Relaxed structures from a DFT study of interstitial H in amorphous In-Zn oxide (In:Zn = 5:1)

They can include metastable forms and reference structures, such as a clean host or a free molecule. Learned potentials proposed many of the starting structures, and made any amorphous part.

A periodic cell (HIn60O102Zn12, charge -1), relaxed in r2SCAN:
175
Lattice="13.2983 0 0 0 13.2983 0 0 0 13.2983" pbc="T T T"
Zn 6.412 13.276 0.171
In 12.459 5.261 0.255
In 0.796 11.642 0.32
O 10.985 6.869 0.358
In 7.967 10.462 0.356
O 0.765 0.564 0.547
In 6.795 5.481 0.514
O 8.493 8.368 0.546
O 0.439 3.618 0.562
In 4.564 8.016 0.686
In 10.983 8.993 0.73
O 3.233 2.702 0.794
O 3.002 12.252 0.819
O 0.489 6.69 0.906
O 13.001 9.818 0.902
In 10.172 13.047 0.881
O 10.066 10.905 1.154
H 4.71 9.806 1.33
O 2.629 8.482 1.362
Zn 10.06 3.868 1.607
O 3.21 5.393 1.647
O 11.556 1.198 1.705
O 6.143 1.014 1.773
In 5.04 2.714 1.906
O 8.699 5.547 1.889
O 6.022 7.117 1.871
In 1.825 3.725 2.14
O 6.045 4.497 2.285
O 11.623 4.823 2.33
Zn 10.541 6.449 2.445
O 0.868 11.729 2.501
In 0.14 0.469 2.634
O 8.927 2.684 2.564
In 1.483 7.139 2.642
In 7.93 7.896 2.561
O 7.658 10.072 2.582
O 10.2 8.385 2.803
Zn 2.873 11.852 2.775
O 9.284 12.993 2.817
Zn 4.694 5.93 2.912
Zn 13.161 10.112 2.907
In 7.551 1.01 3.244
In 9.62 10.803 3.248
O 0.852 2.272 3.308
O 3.61 3.051 3.472
In 7.765 4.383 3.468
In 10.53 1.462 3.603
O 1.086 5.206 3.585
O 0.099 8.371 3.662
O 3.16 7.301 3.89
O 4.208 10.916 3.854
O 2.962 0.029 3.978
O 12.016 0.013 4.039
O 11.534 10.434 4.122
O 6.517 2.66 4.324
In 12.405 4.637 4.323
O 7.68 6.681 4.281
In 6.518 10.624 4.352
O 6.618 12.745 4.374
O 10.999 6.23 4.609
O 5.801 8.744 4.71
In 2.26 1.794 4.792
O 11.37 2.916 4.83
O 4.786 5.469 4.85
In 11.573 8.309 4.764
In 3.748 9.092 4.754
O 8.848 1.359 4.931
In 2.575 5.494 5.067
O 8.59 10.911 5.114
In 4.634 12.833 5.133
In 4.779 3.393 5.234
O 8.413 4.36 5.392
Zn 6.064 6.956 5.389
In 11.983 11.977 5.557
In 9.159 6.216 5.758
In 8.465 12.907 5.925
O 4.171 1.399 5.968
O 2.65 3.611 6.012
O 9.813 8.252 6.039
O 0.742 1.306 6.2
In 7.617 2.652 6.274
O 13.268 4.761 6.258
O 10.653 0.123 6.54
O 0.421 11.433 6.531
O 5.422 11.443 6.481
O 2.111 6.626 6.629
In 11.054 2.186 6.719
O 3.292 9.267 6.736
O 12.5 8.17 6.764
Zn 9.187 10.016 6.839
O 7.135 0.807 7.142
O 11.067 10.771 7.124
O 5.661 3.538 7.211
In 0.922 3.159 7.312
O 5.668 7.072 7.311
O 9.275 2.873 7.507
In 0.194 6.449 7.47
In 1.082 13.148 7.634
O 8.581 11.777 7.723
O 8.943 6.172 7.895
In 3.473 7.464 7.874
In 12.884 9.96 7.853
In 4.39 1.839 7.984
In 10.457 7.655 8.02
In 4.08 10.702 8.049
O 12.292 2.727 8.23
In 6.652 12.324 8.238
In 10.53 12.412 8.413
O 2.229 1.754 8.477
In 5.787 5.253 8.507
Zn 6.862 8.378 8.504
O 8.718 8.995 8.526
O 2.461 11.928 8.591
O 4.768 13.146 8.566
O 11.857 6.149 8.847
O 6.037 10.244 8.909
O 12.66 12.919 8.864
O 1.35 7.209 9.078
O 0.973 4.202 9.221
O 11.479 8.963 9.334
In 8.88 2.599 9.442
O 3.973 5.93 9.38
O 3.726 8.892 9.448
O 0.601 10.319 9.641
O 10.019 0.841 9.679
O 7.155 4.074 9.695
In 12.125 4.135 9.795
O 6.62 6.916 9.859
O 4.743 2.308 9.991
In 8.495 5.776 9.987
O 10.045 4.15 10.292
In 1.842 8.797 10.348
In 1.754 2.464 10.404
In 9.593 9.589 10.398
O 10.309 11.642 10.377
O 6.889 12.709 10.391
In 1.741 5.694 10.506
In 4.686 0.218 10.6
In 1.873 11.854 10.586
In 12.054 0.317 10.694
O 9.715 7.267 10.799
In 11.845 7.295 10.779
In 4.733 7.358 10.853
In 6.133 10.652 10.988
O 13.006 2.209 11.097
Zn 12.434 10.298 11.126
O 4.086 11.557 11.059
O 2.455 0.587 11.215
In 8.857 13.115 11.181
O 8.179 2.111 11.439
In 6.2 2.83 11.352
O 12.855 5.493 11.385
O 2.591 4.057 11.48
O 0.089 8.455 11.493
O 8.021 10.143 11.578
O 2.619 7.253 11.697
O 13.277 12.047 11.677
O 10.971 9.368 11.993
Zn 9.365 3.652 12.113
O 5.075 9.032 12.085
O 8.232 5.306 12.279
O 2.032 10.306 12.309
O 10.938 0.59 12.421
O 5.064 1.001 12.484
O 5.045 6.324 12.731
Zn 9.251 6.957 12.73
In 3.713 4.663 13.049
O 5.677 3.744 13.099
In 4.035 10.745 13.079
In 12.469 2.069 13.234
O 10.923 3.641 13.188
In 1.155 8.369 13.224
O 6.075 11.382 13.162
O 8.343 12.768 13.184
In 2.906 0.869 13.259

A periodic cell (HIn60O102Zn12, charge -1), relaxed in HSE06:
175
Lattice="13.2983 0 0 0 13.2983 0 0 0 13.2983" pbc="T T T"
Zn 6.415 13.266 0.176
In 12.461 5.259 0.262
In 7.974 10.443 0.341
In 0.815 11.636 0.324
O 10.988 6.879 0.363
In 6.783 5.471 0.506
O 8.474 8.36 0.545
O 0.765 0.545 0.55
O 0.419 3.61 0.588
In 4.565 8.006 0.665
In 10.992 9 0.724
O 3.236 2.677 0.791
O 3.009 12.243 0.827
O 0.483 6.692 0.906
O 13.004 9.82 0.894
In 10.16 13.043 0.876
O 10.048 10.9 1.152
O 2.634 8.42 1.344
H 4.673 9.793 1.313
Zn 10.073 3.874 1.629
O 3.218 5.337 1.636
O 11.55 1.18 1.713
O 6.178 1.033 1.773
In 5.035 2.695 1.897
O 8.695 5.543 1.907
O 6.014 7.099 1.852
In 1.83 3.701 2.142
O 6.069 4.46 2.263
O 11.629 4.841 2.347
Zn 10.54 6.461 2.434
In 7.928 7.881 2.547
O 0.867 11.732 2.499
In 0.127 0.457 2.627
O 8.945 2.684 2.59
In 1.46 7.138 2.648
O 7.659 10.052 2.575
O 10.202 8.394 2.79
Zn 2.884 11.866 2.792
O 9.283 12.989 2.808
Zn 4.694 5.88 2.882
Zn 13.144 10.119 2.903
In 9.608 10.798 3.243
In 7.555 1.008 3.256
O 0.901 2.223 3.294
O 3.636 3.016 3.468
In 7.771 4.366 3.469
In 10.534 1.453 3.609
O 1.088 5.196 3.582
O 0.073 8.37 3.648
O 3.112 7.317 3.913
O 4.223 10.896 3.851
O 2.972 13.295 4.046
O 12.024 0.023 4.057
O 11.515 10.446 4.128
O 6.525 2.661 4.342
In 12.397 4.654 4.338
O 7.69 6.706 4.281
In 6.503 10.624 4.298
O 6.601 12.733 4.362
O 11 6.242 4.63
O 5.798 8.761 4.724
In 2.274 1.78 4.803
O 11.378 2.916 4.829
O 4.77 5.463 4.819
In 11.57 8.317 4.767
In 3.753 9.091 4.756
O 8.853 1.34 4.928
In 2.567 5.502 5.063
O 8.572 10.921 5.101
In 4.776 3.393 5.233
In 4.651 12.849 5.169
O 8.379 4.381 5.402
Zn 6.055 6.958 5.371
In 11.97 11.984 5.563
In 9.158 6.227 5.751
In 8.454 12.9 5.923
O 4.18 1.416 5.988
O 2.639 3.614 5.984
O 9.829 8.257 6.046
O 0.779 1.314 6.234
In 7.611 2.646 6.268
O 13.28 4.782 6.258
O 10.655 0.133 6.549
O 5.383 11.469 6.521
O 0.394 11.451 6.552
In 11.047 2.19 6.711
O 2.136 6.59 6.659
O 3.303 9.253 6.734
O 12.52 8.196 6.76
Zn 9.185 10.032 6.838
O 7.117 0.793 7.1
O 11.06 10.793 7.137
O 5.648 3.55 7.214
In 0.929 3.174 7.313
O 5.669 7.06 7.302
O 9.26 2.836 7.504
In 0.202 6.475 7.457
O 8.566 11.798 7.721
In 1.071 13.148 7.653
O 8.973 6.185 7.885
In 3.492 7.458 7.871
In 12.868 9.976 7.861
In 4.378 1.86 8.002
In 10.459 7.673 8.016
In 4.062 10.69 8.049
O 12.278 2.772 8.201
In 6.63 12.337 8.234
In 10.517 12.432 8.415
O 2.237 1.791 8.5
In 5.79 5.264 8.498
Zn 6.858 8.397 8.516
O 8.723 9.003 8.53
O 2.467 11.942 8.602
O 4.775 13.191 8.595
O 11.866 6.173 8.833
O 6.015 10.254 8.919
O 12.647 12.938 8.876
O 1.339 7.186 9.085
O 0.958 4.195 9.235
O 11.475 8.965 9.333
In 8.916 2.617 9.446
O 3.994 5.938 9.378
O 3.709 8.883 9.438
O 0.618 10.308 9.63
O 10.015 0.845 9.699
O 7.177 4.108 9.674
In 12.124 4.172 9.762
O 6.62 6.924 9.851
O 4.785 2.316 10.003
In 8.498 5.803 9.968
O 10.056 4.173 10.279
In 1.832 8.775 10.332
In 1.729 2.459 10.42
In 9.598 9.598 10.398
O 10.28 11.648 10.361
O 6.891 12.699 10.386
In 1.725 5.686 10.51
In 4.694 0.232 10.618
In 1.893 11.842 10.595
In 12.064 0.299 10.716
O 9.728 7.263 10.795
In 11.851 7.298 10.762
In 4.726 7.353 10.85
In 6.133 10.656 10.989
O 13.01 2.18 11.113
Zn 12.458 10.284 11.141
O 4.096 11.567 11.073
O 2.456 0.586 11.217
In 8.845 13.106 11.162
In 6.234 2.881 11.317
O 8.184 2.143 11.414
O 12.836 5.498 11.382
O 2.571 4.057 11.483
O 0.088 8.449 11.495
O 8.016 10.13 11.569
O 2.605 7.25 11.675
O 0.002 12.031 11.676
O 10.967 9.379 11.993
Zn 9.381 3.686 12.104
O 5.073 9.023 12.071
O 8.224 5.319 12.288
O 2.039 10.304 12.318
O 10.973 0.57 12.442
O 5.04 0.964 12.51
O 5.025 6.312 12.722
Zn 9.257 6.964 12.727
In 3.716 4.633 13.039
O 5.676 3.744 13.064
In 4.044 10.747 13.076
In 12.468 2.06 13.244
O 10.923 3.639 13.204
In 1.162 8.358 13.217
O 6.092 11.361 13.171
O 8.355 12.777 13.156
In 2.909 0.849 13.255

A periodic cell (HIn60O102Zn12, charge -1), relaxed in r2SCAN:
175
Lattice="13.2983 0 0 0 13.2983 0 0 0 13.2983" pbc="T T T"
O 5.976 11.244 -0.001
In 1.234 8.548 0.137
Zn 6.317 13.17 0.209
In 12.589 5.371 0.331
In 0.783 11.755 0.313
O 11.11 6.893 0.444
In 4.409 7.603 0.355
In 7.965 10.45 0.365
O 0.772 0.698 0.521
O 0.511 3.696 0.541
In 6.847 5.434 0.468
O 8.64 8.404 0.525
In 10.998 9.029 0.785
O 2.973 12.223 0.752
O 3.308 2.703 0.881
In 10.138 13.073 0.895
O 3.129 9.04 1.005
H 2.295 6.051 1.098
O 0.828 6.777 1.14
O 13.055 9.857 1.055
O 3.182 5.575 1.208
O 10.081 10.938 1.196
O 11.463 1.406 1.732
Zn 10.399 3.464 1.68
O 5.971 7.186 1.672
O 6.069 0.967 1.771
O 8.564 5.732 1.921
In 5.052 2.698 2.156
In 1.81 3.742 2.153
O 5.909 4.623 2.253
O 11.662 4.792 2.326
Zn 10.452 6.351 2.452
In 7.891 7.867 2.49
O 0.854 11.973 2.45
In 0.07 0.618 2.611
O 8.892 2.739 2.567
O 7.628 10.041 2.557
O 10.194 8.385 2.831
Zn 2.852 11.947 2.751
O 9.273 13.004 2.826
Zn 4.761 6.198 2.988
Zn 13.271 10.35 3.06
In 7.526 0.982 3.183
In 0.896 7.367 3.207
In 9.615 10.692 3.269
O 0.811 2.35 3.366
In 7.708 4.406 3.396
O 3.507 3.319 3.519
O 1.016 5.177 3.593
O 3.063 7.135 3.63
In 10.468 1.362 3.717
O 1.455 9.345 3.722
O 3.133 0.267 3.765
O 4.205 11.045 3.819
O 11.978 13.233 3.974
O 6.355 2.645 4.113
O 11.595 10.358 4.133
O 7.614 6.816 4.309
In 6.393 10.557 4.291
O 6.654 12.705 4.345
In 12.359 4.587 4.363
O 5.499 8.716 4.472
In 3.403 9.148 4.511
O 10.818 6.086 4.585
In 11.54 8.177 4.735
In 2.273 1.838 4.802
O 8.725 1.352 4.928
O 11.314 2.866 4.859
O 4.803 5.536 4.913
In 2.606 5.466 4.979
O 8.544 10.831 5.095
In 4.661 12.873 5.056
In 4.798 3.47 5.291
O 8.078 4.418 5.401
Zn 5.996 7.11 5.391
In 11.968 11.947 5.554
In 9.037 6.205 5.78
O 4.189 1.429 5.947
In 8.351 12.847 5.87
O 9.826 8.21 6.05
O 2.656 3.635 6.059
O 0.746 1.296 6.182
In 7.615 2.628 6.298
O 13.196 4.722 6.304
O 5.431 11.47 6.447
O 10.621 0.109 6.483
O 2.078 6.64 6.531
O 0.408 11.429 6.532
O 3.333 9.233 6.62
In 11.109 2.145 6.769
O 12.497 8.136 6.781
Zn 9.194 9.985 6.824
O 7.076 0.801 7.136
O 11.062 10.751 7.132
O 5.698 3.516 7.23
In 0.94 3.153 7.317
O 5.728 7.135 7.315
O 9.31 2.886 7.469
In 0.222 6.423 7.486
In 1.077 13.135 7.627
O 8.555 11.769 7.684
In 3.473 7.462 7.778
O 8.976 6.147 7.917
In 12.893 9.946 7.861
In 4.434 1.798 7.979
In 10.497 7.634 8.024
In 4.07 10.656 7.956
In 6.63 12.292 8.244
O 12.335 2.681 8.275
In 10.496 12.397 8.382
O 2.252 1.711 8.45
In 5.881 5.274 8.454
Zn 6.918 8.401 8.48
O 8.775 8.993 8.549
O 2.444 11.874 8.559
O 4.744 13.104 8.566
O 12.644 12.89 8.85
O 11.899 6.13 8.888
O 6.032 10.221 8.896
O 1.382 7.164 9.116
O 1.005 4.188 9.228
O 4.019 5.906 9.271
In 8.961 2.62 9.424
O 3.715 8.854 9.399
O 11.518 8.938 9.366
O 10.028 0.826 9.653
O 7.228 4.062 9.679
O 0.611 10.245 9.668
In 12.185 4.127 9.829
O 6.706 6.905 9.815
O 4.814 2.257 9.989
In 8.562 5.778 10.023
O 10.112 4.146 10.303
In 1.741 2.39 10.363
In 1.878 8.744 10.423
In 9.636 9.579 10.445
O 10.271 11.656 10.367
O 6.865 12.686 10.404
In 1.816 5.655 10.534
In 4.671 0.166 10.6
In 1.865 11.829 10.554
In 12.009 0.278 10.685
In 4.8 7.336 10.698
O 9.802 7.265 10.841
In 11.942 7.288 10.785
In 6.109 10.604 10.994
O 12.999 2.187 11.055
O 4.103 11.488 11.057
O 2.46 0.549 11.217
Zn 12.523 10.249 11.173
In 8.826 13.097 11.18
In 6.315 2.768 11.293
O 8.282 2.078 11.425
O 2.616 3.947 11.433
O 12.953 5.496 11.443
O 8.02 10.173 11.578
O 2.761 7.211 11.742
O 0.174 8.38 11.657
O 13.257 12.07 11.673
O 11.031 9.414 12.041
Zn 9.448 3.641 12.136
O 5.111 8.94 12.065
O 1.941 10.348 12.217
O 8.344 5.3 12.286
O 10.953 0.592 12.461
O 5.037 0.931 12.484
O 5.188 6.067 12.45
Zn 9.363 6.935 12.769
In 3.921 4.37 12.894
O 5.875 3.587 13.11
In 3.948 10.614 13.06
In 12.531 2.119 13.166
O 11.031 3.674 13.166
O 8.288 12.736 13.197
In 2.969 0.871 13.27

A periodic cell (HIn60O102Zn12, charge -1), relaxed in HSE06:
175
Lattice="13.2983 0 0 0 13.2983 0 0 0 13.2983" pbc="T T T"
O 5.982 11.201 0.015
In 1.264 8.527 0.13
Zn 6.308 13.142 0.234
In 4.516 7.674 0.323
In 7.974 10.426 0.346
In 0.777 11.736 0.312
In 12.597 5.379 0.366
O 11.108 6.894 0.446
O 0.751 0.687 0.517
In 6.838 5.4 0.467
O 8.598 8.38 0.523
O 0.489 3.691 0.571
In 11.015 9.026 0.776
O 2.93 12.188 0.774
O 3.304 2.679 0.878
O 3.17 9.03 0.945
In 10.116 13.061 0.889
O 13.069 9.836 1.031
H 2.344 6.026 1.17
O 0.846 6.786 1.159
O 10.067 10.925 1.194
O 3.179 5.485 1.283
O 11.457 1.392 1.736
Zn 10.412 3.462 1.695
O 5.963 7.133 1.685
O 6.104 0.97 1.792
O 8.546 5.712 1.931
In 5.038 2.653 2.154
In 1.811 3.711 2.169
O 5.924 4.55 2.223
O 11.662 4.804 2.337
O 0.803 11.977 2.43
Zn 10.443 6.356 2.458
In 7.886 7.845 2.48
O 7.635 10.019 2.538
In 0.044 0.606 2.607
O 8.905 2.736 2.592
O 10.197 8.399 2.804
Zn 2.809 11.906 2.786
O 9.269 13.01 2.808
Zn 4.674 6.118 2.93
Zn 13.272 10.335 3.059
In 7.535 0.974 3.209
In 0.87 7.391 3.233
In 9.623 10.644 3.264
O 0.852 2.292 3.355
In 7.706 4.378 3.398
O 3.526 3.231 3.518
O 1.017 5.142 3.602
O 1.529 9.392 3.635
In 10.468 1.359 3.714
O 3.022 7.13 3.661
O 4.237 11.04 3.812
O 3.06 0.174 3.885
O 11.978 13.257 4.008
O 11.595 10.368 4.136
O 6.376 2.638 4.155
In 6.387 10.564 4.207
O 7.635 6.847 4.311
In 12.357 4.609 4.379
O 6.634 12.694 4.361
O 5.503 8.739 4.465
In 3.418 9.149 4.503
O 10.81 6.081 4.583
In 11.601 8.155 4.72
In 2.264 1.815 4.831
O 11.338 2.864 4.846
O 8.742 1.326 4.932
O 4.776 5.509 4.865
In 2.574 5.472 4.997
O 8.545 10.841 5.071
In 4.649 12.865 5.096
In 4.779 3.454 5.287
Zn 5.977 7.1 5.335
O 8.077 4.435 5.398
In 11.953 11.949 5.561
In 9.047 6.225 5.763
In 8.334 12.836 5.873
O 4.188 1.437 5.974
O 2.637 3.633 6.04
O 9.881 8.218 6.03
O 0.755 1.314 6.233
In 7.609 2.627 6.275
O 13.212 4.754 6.315
O 10.636 0.114 6.507
O 5.37 11.516 6.513
O 2.1 6.619 6.573
O 3.346 9.223 6.608
O 0.382 11.448 6.553
In 11.114 2.145 6.747
O 12.521 8.157 6.815
Zn 9.206 9.994 6.806
O 7.081 0.801 7.111
O 11.059 10.771 7.15
O 5.685 3.53 7.221
In 0.939 3.176 7.334
O 5.751 7.144 7.272
O 9.307 2.857 7.445
In 0.236 6.446 7.503
In 1.06 13.138 7.649
O 8.532 11.783 7.68
In 3.507 7.463 7.765
O 9.028 6.173 7.891
In 12.883 9.97 7.875
In 4.412 1.834 8.008
In 10.527 7.665 8.003
In 4.048 10.64 7.961
In 6.6 12.32 8.242
O 12.31 2.728 8.251
In 5.904 5.31 8.393
In 10.478 12.41 8.388
O 2.255 1.764 8.479
Zn 6.92 8.432 8.48
O 8.793 9 8.539
O 2.455 11.901 8.562
O 4.757 13.183 8.627
O 11.908 6.157 8.899
O 6.016 10.238 8.898
O 12.637 12.9 8.873
O 1.372 7.139 9.149
O 4.071 5.919 9.228
O 0.981 4.189 9.259
In 9.028 2.635 9.4
O 3.701 8.848 9.378
O 11.516 8.951 9.378
O 7.278 4.125 9.597
O 10.04 0.829 9.673
O 0.634 10.241 9.658
In 12.179 4.157 9.807
O 6.711 6.92 9.792
O 4.853 2.29 10.023
In 8.582 5.823 9.978
O 10.124 4.176 10.285
In 1.72 2.401 10.388
In 1.879 8.734 10.411
In 9.64 9.591 10.439
O 10.231 11.664 10.356
O 6.871 12.68 10.408
In 4.697 0.208 10.649
In 1.737 5.662 10.595
In 1.885 11.832 10.555
In 12.014 0.263 10.708
In 4.791 7.311 10.679
O 9.809 7.266 10.847
In 11.937 7.302 10.786
In 6.116 10.616 10.982
O 12.99 2.171 11.068
O 4.116 11.508 11.058
O 2.44 0.557 11.217
In 6.383 2.945 11.179
Zn 12.552 10.227 11.185
In 8.813 13.114 11.166
O 8.282 2.126 11.362
O 2.594 3.968 11.448
O 12.929 5.507 11.464
O 8.011 10.14 11.57
O 2.756 7.205 11.717
O 0.182 8.369 11.66
O 13.269 12.052 11.676
O 5.121 8.939 12.006
O 11.029 9.415 12.041
Zn 9.464 3.676 12.115
O 1.949 10.341 12.195
O 8.317 5.301 12.277
O 10.964 0.569 12.478
O 5.162 6.071 12.469
O 4.941 0.82 12.576
Zn 9.356 6.932 12.767
In 3.906 4.355 12.906
O 5.861 3.591 13.023
In 3.943 10.643 13.036
In 12.523 2.119 13.172
O 11.023 3.662 13.177
O 8.288 12.733 13.17
In 2.923 0.84 13.281

A periodic cell (In60O102Zn12), relaxed in r2SCAN:
174
Lattice="13.2983 0 0 0 13.2983 0 0 0 13.2983" pbc="T T T"
O 5.941 11.221 0.056
Zn 6.301 13.147 0.232
In 12.529 5.359 0.265
In 0.748 11.742 0.333
O 11.046 6.888 0.395
In 4.31 7.494 0.43
In 7.942 10.444 0.399
O 0.764 0.674 0.543
O 0.498 3.723 0.542
In 6.826 5.425 0.462
O 8.662 8.418 0.575
In 10.998 9.03 0.766
O 2.943 12.183 0.756
O 3.272 2.684 0.875
In 10.133 13.082 0.894
O 0.515 6.9 1.023
O 13.043 9.877 1.022
O 2.957 8.895 1.075
O 10.081 10.94 1.201
O 3.318 5.592 1.373
O 11.484 1.414 1.728
Zn 10.429 3.46 1.678
O 5.988 7.136 1.653
O 6.087 0.962 1.793
O 8.598 5.748 1.939
In 5.048 2.685 2.089
In 1.855 3.838 2.119
O 6.033 4.529 2.27
O 11.655 4.814 2.339
Zn 10.48 6.39 2.413
O 8.928 2.694 2.543
In 7.864 7.841 2.5
O 0.843 11.947 2.499
In 0.095 0.643 2.629
O 7.648 10.016 2.614
In 1.627 7.255 2.664
Zn 2.838 11.988 2.749
O 9.288 12.999 2.832
Zn 4.812 6 2.94
O 10.321 8.388 2.852
Zn 0.042 10.247 3.033
In 7.533 0.972 3.211
O 0.824 2.426 3.336
In 9.618 10.76 3.264
In 7.796 4.362 3.387
O 3.552 3.315 3.501
O 1.101 5.327 3.547
O 3.172 0.318 3.716
In 10.484 1.398 3.708
O 3.359 7.18 3.734
O 1.276 8.989 3.779
O 4.086 11.03 3.871
O 11.985 13.266 3.974
O 11.635 10.372 4.138
O 6.432 2.628 4.219
In 12.423 4.632 4.324
O 7.619 6.82 4.337
In 6.433 10.556 4.383
O 6.647 12.688 4.353
O 10.982 6.245 4.629
O 5.494 8.785 4.631
In 3.359 9.174 4.626
In 2.274 1.86 4.771
O 11.338 2.92 4.837
In 11.36 8.347 4.84
O 8.762 1.347 4.934
O 4.854 5.472 4.931
In 2.649 5.48 5.017
O 8.594 10.868 5.119
In 4.648 12.868 5.055
In 4.8 3.42 5.29
O 8.325 4.36 5.341
Zn 5.967 7.095 5.383
In 11.982 11.994 5.556
In 9.067 6.204 5.77
In 8.372 12.873 5.906
O 4.164 1.406 5.965
O 2.663 3.636 6.046
O 9.709 8.231 6.13
O 0.764 1.303 6.161
O 13.265 4.746 6.246
In 7.603 2.642 6.272
O 10.634 0.139 6.5
O 2.084 6.707 6.495
O 0.412 11.454 6.526
O 5.435 11.479 6.457
In 11.067 2.197 6.742
O 12.502 8.193 6.665
O 3.234 9.303 6.699
Zn 9.154 10.031 6.895
O 7.069 0.808 7.142
O 11.047 10.778 7.106
O 5.702 3.515 7.238
In 0.941 3.157 7.306
O 5.663 7.132 7.325
In 0.194 6.473 7.406
O 9.27 2.879 7.487
In 1.075 13.159 7.636
O 8.56 11.797 7.721
In 3.455 7.49 7.793
In 12.867 9.958 7.826
O 8.892 6.128 7.914
In 4.434 1.783 7.991
In 4.066 10.713 7.993
In 10.379 7.62 8.088
O 12.318 2.719 8.233
In 6.636 12.307 8.275
In 10.512 12.427 8.395
O 2.244 1.721 8.455
In 5.822 5.275 8.475
Zn 6.845 8.405 8.496
O 8.703 9.01 8.585
O 2.433 11.911 8.592
O 4.739 13.086 8.587
O 11.869 6.151 8.808
O 6.008 10.242 8.927
O 12.637 12.923 8.858
O 1.357 7.179 9.046
O 0.993 4.186 9.215
O 3.959 5.919 9.295
O 11.473 8.95 9.316
In 8.918 2.622 9.437
O 3.716 8.867 9.426
O 0.571 10.295 9.627
O 10.018 0.842 9.678
O 7.172 4.064 9.706
In 12.162 4.144 9.794
O 6.645 6.912 9.831
O 4.79 2.237 10.004
In 8.493 5.768 10.036
O 10.084 4.157 10.293
In 1.831 8.771 10.331
In 1.747 2.41 10.373
O 10.252 11.656 10.37
O 6.855 12.68 10.438
In 1.83 5.665 10.472
In 9.581 9.6 10.457
In 4.658 0.156 10.626
In 1.839 11.845 10.575
In 12.006 0.308 10.696
In 11.89 7.282 10.733
In 4.749 7.354 10.741
O 9.755 7.27 10.801
In 6.068 10.598 11.037
O 13 2.198 11.062
Zn 12.449 10.291 11.112
O 4.082 11.485 11.098
O 2.445 0.556 11.231
In 8.817 13.121 11.198
In 6.266 2.78 11.326
O 8.246 2.093 11.44
O 2.607 3.977 11.438
O 12.904 5.507 11.387
O 0.099 8.43 11.513
O 7.961 10.116 11.618
O 2.664 7.242 11.717
O 13.235 12.075 11.682
O 10.991 9.424 12.025
Zn 9.436 3.647 12.13
O 5.029 8.924 12.162
O 1.923 10.335 12.214
O 8.317 5.304 12.287
O 5.148 6.065 12.432
O 10.933 0.605 12.465
O 5.022 0.915 12.516
Zn 9.317 6.959 12.751
In 3.84 4.427 12.963
O 5.807 3.592 13.138
In 3.906 10.552 13.097
In 12.546 2.125 13.175
O 11.024 3.674 13.157
O 8.275 12.717 13.21
In 2.954 0.846 13.28
In 1.149 8.539 13.259
